Relaxed structures: P41212 Ti5Si4(101) on Fm-3m PtIn2(110)

1 cell of Ti5Si4(101) on 3 of PtIn2(110), with [010] along [001]; the film is strained by −2.2% and −4.4% in the plane and +2.2% along its normal. The learned potential PET-MAD placed the film on the substrate, for up to three pairs of terminations. DFT then relaxed up to 6 Å on each side of the interface, with the rest of the substrate held and the rest of the film rigid, and the same atoms of each slab alone.

The interface (36 In, 18 Pt, 32 Si and 40 Ti atoms), relaxed in r2SCAN+rVV10:
126
Lattice="0 6.3868 0 -13.5483 0 0 0 0 38.4" pbc="T T F"
In -9.034 1.643 7.051
In -4.518 1.643 7.051
In -0.002 1.643 7.051
In -9.034 4.732 7.052
In -4.518 4.732 7.052
In -0.002 4.732 7.052
Pt -11.292 3.189 7.165
Pt -6.776 3.189 7.165
Pt -2.26 3.189 7.165
In -11.292 1.582 9.34
In -6.776 1.582 9.34
In -2.26 1.582 9.34
In -11.289 4.801 9.335
In -6.773 4.801 9.335
In -2.257 4.801 9.335
Pt -9.033 6.383 9.293
Pt -4.517 6.383 9.293
Pt -0.001 6.383 9.293
In -9.032 1.597 11.568
In -4.516 1.597 11.568
In 0 1.597 11.568
Pt -11.29 3.193 11.568
Pt -6.774 3.193 11.568
Pt -2.258 3.193 11.568
In -9.032 4.79 11.568
In -4.516 4.79 11.568
In 0 4.79 11.568
Pt -4.52 0.014 13.801
Pt -13.533 0.064 13.839
In -6.781 1.559 13.826
In -2.254 1.611 13.836
In -11.266 4.806 13.805
In -6.754 4.754 13.838
In -2.269 4.824 13.769
Pt -9.031 6.358 13.802
In -11.29 1.622 13.87
In -13.536 4.632 15.785
In -8.937 4.562 15.927
In -4.531 4.775 15.972
In -9.127 1.537 16.064
Pt -6.697 3.02 16.13
Pt -2.249 3.204 16.056
In -4.415 1.496 16.153
Pt -11.312 3.192 16.192
In -0.017 1.487 16.302
In -2.062 5.246 17.882
Pt -9.461 6.113 18.028
In -6.992 1.181 18.205
In -11.936 5.094 18.194
Pt -4.371 0.039 18.522
In -5.704 4.105 18.497
In -2.393 2.153 18.551
In -11.58 1.863 18.672
Pt -0.332 0.492 19.336
Si -7.992 4.96 19.547
Si -4.814 1.894 19.992
Ti -10.143 3.888 20.151
Ti -9.143 0.739 20.274
Si -1.543 5.012 20.549
Ti -7.051 2.904 20.683
Ti -6.033 6.152 20.737
Ti -12.592 4.776 20.935
Ti -3.781 3.99 21.009
Ti -0.936 2.7 21.07
Ti -2.883 0.713 21.157
Ti -11.772 1.786 21.652
Si -0.406 0.325 21.785
Si -10.621 5.921 21.836
Si -9.224 2.539 22.006
Ti -8.316 4.984 22.172
Si -7.533 0.946 22.343
Si -5.911 4.26 22.464
Ti -5.18 1.823 22.628
Si -4.221 5.86 22.846
Si -2.798 2.58 22.94
Si -13.05 3.594 23.049
Ti -1.688 4.909 23.305
Ti -10.569 3.975 23.358
Ti -12.451 5.997 23.668
Ti -0.7 1.6 23.864
Ti -7.497 2.938 23.85
Ti -9.632 0.697 23.951
Si -11.752 2.04 24.305
Ti -4.361 3.921 24.427
Ti -6.505 6.099 24.392
Si -8.646 4.799 24.873
Ti -3.438 0.683 25.008
Si -5.662 1.996 25.264
Si -2.14 2.977 25.305
Si -0.896 6.17 25.442
Si -10.907 5.173 25.498
Ti -13.14 3.885 25.761
Si -7.933 1.604 25.919
Ti -12.211 0.707 26.267
Ti -10.051 2.912 26.362
Si -4.834 5.236 26.459
Ti -6.948 3.888 26.87
Ti -2.358 4.777 26.926
Ti -9.041 6.12 26.938
Ti -4.144 2.789 27.134
Ti -6.053 0.745 27.439
Ti -1.348 1.702 27.427
Si -3.536 0.407 27.739
Si -0.253 5.746 27.749
Si -12.333 2.639 27.834
Ti -11.407 5.008 28.039
Si -10.657 1.057 28.25
Si -9.07 4.176 28.486
Ti -8.286 1.813 28.628
Si -5.967 2.699 28.998
Ti -4.785 4.916 29.022
Si -7.38 5.779 28.957
Si -2.606 3.483 29.075
Ti -0.12 3.868 29.436
Ti -12.812 0.741 29.559
Ti -2.048 5.89 29.731
Ti -3.923 1.446 29.961
Ti -10.671 2.99 29.971
Ti -9.694 6.138 30.151
Si -1.392 1.858 30.285
Ti -7.597 3.87 30.609
Si -11.912 5.078 30.725
Ti -6.555 0.959 30.826
Si -5.182 3.31 31.204
Si -8.856 1.831 31.294
Si -4.539 5.716 31.385

The strained slab of P41212 Ti5Si4(101) alone (32 Si and 40 Ti atoms), relaxed in r2SCAN+rVV10:
72
Lattice="0 6.3868 0 -13.5483 0 0 0 0 25.6" pbc="T T F"
Si -7.744 4.959 6.806
Si -4.678 1.907 7.381
Ti -9.961 4.04 7.506
Ti -8.94 0.587 7.59
Si -1.643 5.105 7.843
Ti -6.909 2.888 8
Ti -5.902 6.176 8.138
Ti -12.639 4.699 8.312
Ti -1.024 2.798 8.502
Ti -3.771 3.959 8.558
Ti -2.906 0.737 8.69
Si -0.397 0.373 8.984
Ti -11.779 1.853 9.018
Si -10.634 5.944 9.11
Si -9.206 2.503 9.249
Ti -8.3 4.981 9.513
Si -7.493 0.943 9.681
Si -5.919 4.264 9.873
Ti -5.177 1.822 10.092
Si -4.224 5.854 10.303
Si -2.792 2.575 10.418
Si -13.059 3.614 10.443
Ti -10.55 3.974 10.669
Ti -1.686 4.93 10.68
Ti -12.45 6.017 10.991
Ti -0.678 1.585 11.212
Ti -7.521 2.923 11.208
Ti -9.622 0.702 11.271
Si -11.735 2.05 11.672
Ti -4.364 3.912 11.843
Ti -6.525 6.106 11.782
Si -8.656 4.801 12.226
Ti -3.445 0.7 12.403
Si -5.68 2 12.652
Si -2.111 2.98 12.695
Si -0.897 6.177 12.812
Si -10.908 5.18 12.867
Ti -13.141 3.892 13.131
Si -7.934 1.611 13.288
Ti -12.212 0.713 13.637
Ti -10.052 2.919 13.732
Si -4.835 5.243 13.829
Ti -6.949 3.894 14.24
Ti -2.359 4.784 14.296
Ti -9.042 6.127 14.307
Ti -4.145 2.796 14.504
Ti -6.053 0.751 14.808
Ti -1.349 1.709 14.796
Si -3.537 0.414 15.108
Si -0.254 5.753 15.119
Si -12.334 2.646 15.204
Ti -11.407 5.015 15.409
Si -10.658 1.063 15.62
Si -9.071 4.183 15.856
Ti -8.287 1.82 15.997
Si -7.381 5.785 16.326
Si -5.968 2.706 16.368
Si -2.607 3.489 16.445
Ti -4.786 4.922 16.391
Ti -0.121 3.875 16.806
Ti -12.812 0.748 16.928
Ti -2.049 5.897 17.1
Ti -3.924 1.452 17.331
Ti -10.672 2.996 17.34
Ti -9.695 6.145 17.52
Si -1.393 1.865 17.655
Ti -7.598 3.877 17.979
Si -11.913 5.085 18.094
Ti -6.556 0.965 18.195
Si -5.183 3.317 18.574
Si -8.857 1.838 18.663
Si -4.54 5.723 18.755

The interface (36 In, 18 Pt, 32 Si and 40 Ti atoms), relaxed in r2SCAN+rVV10:
126
Lattice="0 6.3868 0 -13.5483 0 0 0 0 38.4" pbc="T T F"
In -9.034 1.643 7.02
In -4.518 1.643 7.02
In -0.002 1.643 7.02
In -9.034 4.732 7.022
In -4.518 4.732 7.022
In -0.002 4.732 7.022
Pt -11.292 3.189 7.134
Pt -6.776 3.189 7.134
Pt -2.26 3.189 7.134
In -11.292 1.582 9.309
In -6.776 1.582 9.309
In -2.26 1.582 9.309
In -11.289 4.801 9.304
In -6.773 4.801 9.304
In -2.257 4.801 9.304
Pt -9.033 6.383 9.262
Pt -4.517 6.383 9.262
Pt -0.001 6.383 9.262
In -9.032 1.597 11.537
In -4.516 1.597 11.537
In 0 1.597 11.537
Pt -11.29 3.193 11.537
Pt -6.774 3.193 11.537
Pt -2.258 3.193 11.537
In -9.032 4.79 11.537
In -4.516 4.79 11.537
In 0 4.79 11.537
Pt -4.421 0.017 13.742
In -6.73 1.5 13.671
In -6.788 4.894 13.674
Pt -9.12 6.359 13.748
In -11.417 1.607 13.801
In -2.179 1.614 13.865
In -11.358 4.741 13.877
In -2.166 4.738 13.863
Pt 0 6.357 13.892
In -9.111 1.863 15.62
Pt -6.778 3.215 15.735
In -4.446 4.748 15.85
In -4.47 1.607 16.019
Pt -2.175 3.13 16.215
Pt -11.313 3.238 16.231
In -9.149 4.997 16.153
In -13.453 1.498 16.28
In -0.013 4.82 16.375
In -7.246 1.567 17.778
In -6.691 4.922 17.764
In -10.771 1.297 18.184
Pt -4.757 0.252 18.371
In -3.099 4.487 18.417
In -1.863 1.563 18.564
In -11.143 4.416 18.712
Pt -13.097 6.323 18.802
Pt -8.81 6.021 19.225
Si -4.396 2.235 19.657
Si -7.976 3.693 19.727
Si -1.264 5.398 20.15
Ti -6.584 1.099 20.376
Ti -5.525 4.338 20.369
Si -11.725 2.302 20.59
Ti -3.472 0.099 20.788
Ti -9.203 1.877 20.973
Ti -2.427 3.309 20.981
Ti -11.11 6.318 21.125
Ti -0.323 1.173 21.257
Ti -12.958 4.314 21.387
Si -10.499 3.912 21.849
Ti -8.326 5.37 21.812
Si -7.154 3.115 21.924
Si -5.712 6.078 22.146
Ti -4.817 2.169 22.284
Si -4.009 4.516 22.466
Si -2.436 1.449 22.679
Ti -1.681 5.403 22.829
Si -0.733 3.049 23.06
Si -12.853 6.173 23.132
Si -9.601 0.805 23.167
Ti -11.768 2.125 23.448
Ti -7.094 1.17 23.452
Ti -8.975 3.195 23.786
Ti -4.019 0.11 24.006
Ti -10.757 5.172 23.995
Ti -6.151 4.27 24.059
Si -8.271 5.63 24.434
Ti -0.882 1.094 24.621
Ti -3.028 3.287 24.555
Si -5.168 1.985 24.993
Ti -13.505 4.267 25.182
Si -2.197 5.552 25.432
Si -12.205 0.173 25.489
Si -7.415 2.363 25.637
Si -10.953 3.36 25.582
Ti -9.643 1.074 25.877
Si -4.437 5.169 26.052
Ti -8.717 4.285 26.393
Ti -6.558 0.091 26.485
Si -1.345 2.411 26.641
Ti -3.471 1.077 26.99
Ti -12.411 1.977 27.059
Ti -5.551 3.303 27.073
Ti -0.647 6.377 27.291
Ti -2.558 4.319 27.601
Ti -11.406 5.282 27.569
Si -10.29 2.939 27.851
Si -0.045 3.98 27.878
Si -8.843 6.215 27.952
Ti -7.918 2.194 28.166
Si -7.175 4.626 28.376
Si -5.598 1.341 28.6
Ti -4.807 5.363 28.749
Si -3.893 2.921 29.086
Si -2.506 6.298 29.103
Si -12.659 0.734 29.23
Ti -1.301 2.154 29.343
Ti -10.162 1.068 29.552
Ti -9.329 4.324 29.679
Ti -12.027 3.134 29.786
Ti -0.435 5.126 30.004
Ti -7.194 0.169 30.102
Ti -6.219 3.291 30.263
Si -11.454 5.47 30.429
Ti -4.173 1.004 30.727
Si -8.434 2.269 30.859
Ti -3.097 4.521 30.872
Si -1.835 0.364 31.335
Si -5.387 5.347 31.421

The strained slab of P41212 Ti5Si4(101) alone (32 Si and 40 Ti atoms), relaxed in r2SCAN+rVV10:
72
Lattice="0 6.3868 0 -13.5483 0 0 0 0 25.6" pbc="T T F"
Si -4.169 2.139 6.866
Si -7.748 3.593 6.954
Ti -6.475 1.358 7.44
Si -1.155 5.476 7.421
Ti -5.396 4.173 7.564
Si -11.73 2.291 7.905
Ti -3.365 0.079 8.049
Ti -2.363 3.356 8.207
Ti -9.182 1.991 8.319
Ti -11.123 6.354 8.527
Ti -0.287 1.136 8.628
Ti -12.976 4.305 8.771
Ti -8.316 5.338 8.993
Si -10.509 3.943 9.089
Si -7.091 3.129 9.194
Si -5.716 6.107 9.206
Ti -4.792 2.169 9.551
Si -3.996 4.52 9.708
Si -2.425 1.446 9.937
Ti -1.679 5.394 10.151
Si -9.565 0.79 10.432
Si -0.741 3.033 10.378
Si -12.855 6.151 10.486
Ti -7.052 1.152 10.69
Ti -11.747 2.105 10.75
Ti -8.957 3.197 11.029
Ti -4.045 0.1 11.235
Ti -6.125 4.285 11.317
Ti -10.741 5.175 11.275
Si -8.252 5.62 11.678
Ti -3.044 3.298 11.828
Ti -0.888 1.095 11.911
Si -5.165 1.98 12.261
Ti -13.506 4.271 12.466
Si -2.194 5.556 12.701
Si -12.202 0.176 12.758
Si -7.412 2.367 12.906
Si -10.95 3.364 12.851
Ti -9.64 1.078 13.146
Si -4.434 5.173 13.321
Ti -8.714 4.289 13.662
Ti -6.555 0.095 13.754
Si -1.341 2.415 13.91
Ti -3.468 1.081 14.259
Ti -12.408 1.981 14.328
Ti -5.548 3.306 14.342
Ti -0.644 6.381 14.56
Ti -11.403 5.286 14.838
Ti -2.555 4.322 14.87
Si -10.287 2.943 15.12
Si -0.042 3.984 15.148
Si -8.84 6.218 15.221
Ti -7.915 2.198 15.435
Si -7.171 4.63 15.645
Si -5.595 1.344 15.869
Ti -4.804 5.366 16.018
Si -3.89 2.925 16.355
Si -2.503 6.301 16.372
Si -12.656 0.738 16.499
Ti -1.298 2.157 16.612
Ti -10.159 1.072 16.821
Ti -9.326 4.327 16.948
Ti -12.024 3.138 17.055
Ti -0.432 5.129 17.273
Ti -7.191 0.173 17.371
Ti -6.216 3.295 17.532
Si -11.451 5.474 17.698
Ti -4.17 1.008 17.997
Si -8.431 2.273 18.128
Ti -3.094 4.525 18.142
Si -1.832 0.368 18.604
Si -5.384 5.351 18.69

The interface (36 In, 18 Pt, 32 Si and 40 Ti atoms), relaxed in r2SCAN+rVV10:
126
Lattice="0 6.3868 0 -13.5483 0 0 0 0 38.4" pbc="T T F"
In -9.034 1.643 6.884
In -4.518 1.643 6.884
In -0.002 1.643 6.884
In -9.034 4.732 6.885
In -4.518 4.732 6.885
In -0.002 4.732 6.885
Pt -11.292 3.189 6.998
Pt -6.776 3.189 6.998
Pt -2.26 3.189 6.998
Pt -9.033 6.383 9.125
Pt -4.517 6.383 9.125
Pt -0.001 6.383 9.125
In -11.292 1.582 9.172
In -6.776 1.582 9.172
In -2.26 1.582 9.172
In -11.289 4.801 9.167
In -6.773 4.801 9.167
In -2.257 4.801 9.167
In -9.032 1.597 11.4
In -4.516 1.597 11.4
In 0 1.597 11.4
Pt -11.29 3.193 11.4
Pt -6.774 3.193 11.4
Pt -2.258 3.193 11.4
In -9.032 4.79 11.4
In -4.516 4.79 11.4
In 0 4.79 11.4
Pt -0.037 0.026 13.584
In -11.26 1.593 13.627
In -2.285 1.587 13.639
In -11.285 4.866 13.599
Pt -9.004 6.38 13.648
In -6.784 1.587 13.652
In -6.743 4.748 13.723
In -2.306 4.763 13.705
Pt -4.528 6.33 13.703
In -4.497 1.705 15.729
In -13.53 1.806 15.688
Pt -11.243 3.306 15.802
In -0.077 4.863 15.793
In -9.052 1.613 15.891
Pt -6.743 3.167 16.022
Pt -2.315 3.2 16.023
In -8.896 4.84 15.976
In -4.525 4.91 16.288
In -6.631 0.964 17.708
In -11.416 5.119 17.823
Pt -0.235 0.315 17.869
In -11.086 1.957 18.135
In -2.792 1.309 18.214
Pt -9.042 0.059 18.3
In -1.844 4.452 18.354
In -6.714 3.998 18.633
Pt -4.801 5.924 19.196
Si -0.281 2.06 19.599
Si -9.332 4.479 19.715
Si -13.088 5.958 19.97
Si -6.003 1.488 20.293
Ti -11.673 3.58 20.36
Ti -10.622 0.202 20.451
Ti -8.459 2.343 20.719
Si -3.2 4.714 20.661
Ti -7.422 5.774 20.933
Ti -0.724 4.116 21.152
Ti -2.649 2.283 21.301
Ti -5.31 3.631 21.405
Ti -4.369 0.309 21.768
Si -1.928 6.266 21.93
Ti -13.341 1.302 21.99
Si -10.746 2.072 22.132
Si -12.202 5.416 22.1
Ti -9.862 4.521 22.331
Si -9.055 0.477 22.521
Si -7.495 3.809 22.657
Ti -6.731 1.39 22.902
Si -5.848 5.412 23.201
Si -4.365 2.198 23.32
Si -1.1 3.135 23.343
Ti -3.27 4.513 23.548
Ti -12.115 3.473 23.585
Ti -0.477 5.529 23.915
Ti -2.268 1.116 24.106
Ti -9.059 2.461 24.058
Ti -11.176 0.242 24.157
Si -13.308 1.575 24.576
Ti -8.106 5.647 24.643
Ti -5.986 3.466 24.725
Si -10.216 4.32 25.102
Ti -5.011 0.245 25.28
Si -7.252 1.518 25.544
Si -3.711 2.525 25.602
Si -12.47 4.716 25.749
Si -2.459 5.712 25.694
Ti -1.151 3.424 26
Si -9.491 1.133 26.164
Ti -0.22 0.256 26.518
Ti -11.613 2.442 26.6
Si -6.403 4.773 26.738
Ti -8.509 3.405 27.126
Ti -3.917 4.32 27.186
Ti -10.626 5.66 27.173
Ti -5.704 2.352 27.404
Ti -7.597 0.307 27.71
Ti -2.909 1.265 27.697
Si -1.8 5.3 27.973
Si -5.088 6.347 27.966
Si -0.346 2.183 28.088
Ti -12.972 4.547 28.283
Si -12.224 0.592 28.509
Si -10.656 3.681 28.705
Ti -9.837 1.324 28.859
Si -8.959 5.244 29.096
Si -7.499 2.256 29.311
Si -4.212 3.09 29.393
Ti -6.375 4.579 29.386
Ti -1.674 3.433 29.681
Ti -0.836 0.289 29.812
Ti -3.57 5.494 29.898
Ti -5.506 1.021 30.117
Ti -12.214 2.515 30.24
Ti -11.223 5.635 30.382
Si -2.976 1.442 30.563
Ti -9.161 3.362 30.77
Ti -8.159 0.318 30.88
Si -13.454 4.62 30.968
Si -10.342 1.323 31.557

The strained slab of P41212 Ti5Si4(101) alone (32 Si and 40 Ti atoms), relaxed in r2SCAN+rVV10:
72
Lattice="0 6.3868 0 -13.5483 0 0 0 0 25.6" pbc="T T F"
Si -13.379 2.03 6.788
Si -9.249 4.611 6.889
Si -12.993 6.03 6.985
Ti -11.547 3.777 7.375
Si -6.22 1.461 7.466
Ti -10.589 0.252 7.56
Si -3.205 4.62 7.904
Ti -8.44 2.502 8.047
Ti -7.432 5.743 8.234
Ti -0.665 4.127 8.275
Ti -2.584 2.272 8.528
Ti -5.33 3.506 8.641
Ti -4.457 0.27 8.787
Si -1.994 6.21 9.118
Ti -13.379 1.312 9.182
Si -10.771 2.147 9.233
Si -12.197 5.475 9.213
Ti -9.866 4.568 9.567
Si -9.082 0.534 9.696
Si -7.486 3.821 9.951
Ti -6.748 1.376 10.174
Si -5.8 5.401 10.389
Si -4.363 2.122 10.495
Si -1.081 3.155 10.502
Ti -12.108 3.51 10.75
Ti -3.258 4.457 10.777
Ti -0.465 5.55 11.084
Ti -11.2 0.264 11.322
Ti -2.256 1.127 11.285
Ti -9.101 2.474 11.259
Si -13.31 1.608 11.767
Ti -8.106 5.679 11.826
Ti -5.949 3.458 11.933
Si -10.22 4.354 12.291
Ti -5.011 0.255 12.479
Si -7.251 1.531 12.735
Si -3.711 2.538 12.793
Si -12.47 4.729 12.94
Si -2.459 5.726 12.885
Ti -1.151 3.437 13.191
Si -9.491 1.146 13.355
Ti -0.22 0.27 13.709
Ti -11.613 2.455 13.79
Si -6.403 4.787 13.929
Ti -8.509 3.418 14.317
Ti -3.917 4.333 14.377
Ti -10.625 5.673 14.364
Ti -5.704 2.365 14.595
Ti -7.597 0.321 14.901
Ti -2.909 1.278 14.888
Si -1.8 5.314 15.164
Si -5.088 6.361 15.157
Si -0.346 2.196 15.279
Ti -12.972 4.561 15.474
Si -12.223 0.605 15.7
Si -10.656 3.695 15.896
Ti -9.837 1.337 16.05
Si -8.959 5.257 16.287
Si -7.499 2.269 16.502
Si -4.211 3.103 16.584
Ti -6.375 4.592 16.577
Ti -1.673 3.446 16.872
Ti -0.836 0.303 17.003
Ti -3.57 5.507 17.089
Ti -5.506 1.034 17.308
Ti -12.214 2.528 17.431
Ti -11.223 5.648 17.573
Si -2.976 1.455 17.754
Ti -9.161 3.375 17.961
Ti -8.159 0.331 18.071
Si -13.454 4.634 18.159
Si -10.342 1.336 18.748
